Relaxed point defects in V2Nb3Ge3 (P63/mcm)

Each is one defect in a periodic cell, named by the atoms that it adds and removes. Nearby atoms may have rearranged, and its site needn't be the most stable one. Unless it was free, the lattice is the bulk crystal's, which may come from another functional.

One interstitial He atom (Ge6HeNb6V4), relaxed in r2SCAN with the lattice free:
17
Lattice="0.0001 0 -5.0903 -3.7767 -6.5413 -0.0001 -3.7766 6.5413 0" pbc="T T T"
Nb -4.695 -4.948 -3.846
Ge -2.278 -3.831 -3.846
Ge -6.055 -2.593 -3.846
Nb -0.918 -1.476 -3.846
Nb -5.814 0.059 -3.846
Ge -3.094 0.059 -3.846
V -3.809 -2.122 -2.56
V -3.809 2.239 -2.56
He -3.809 -6.483 -1.301
Nb -2.814 -4.759 -1.301
Ge -5.285 -3.926 -1.301
Ge -1.508 -2.498 -1.301
Nb -6.59 -1.665 -1.301
Ge -4.634 0.059 -1.301
Nb -2.023 0.059 -1.301
V -3.809 -2.122 -0.041
V -3.809 2.239 -0.041
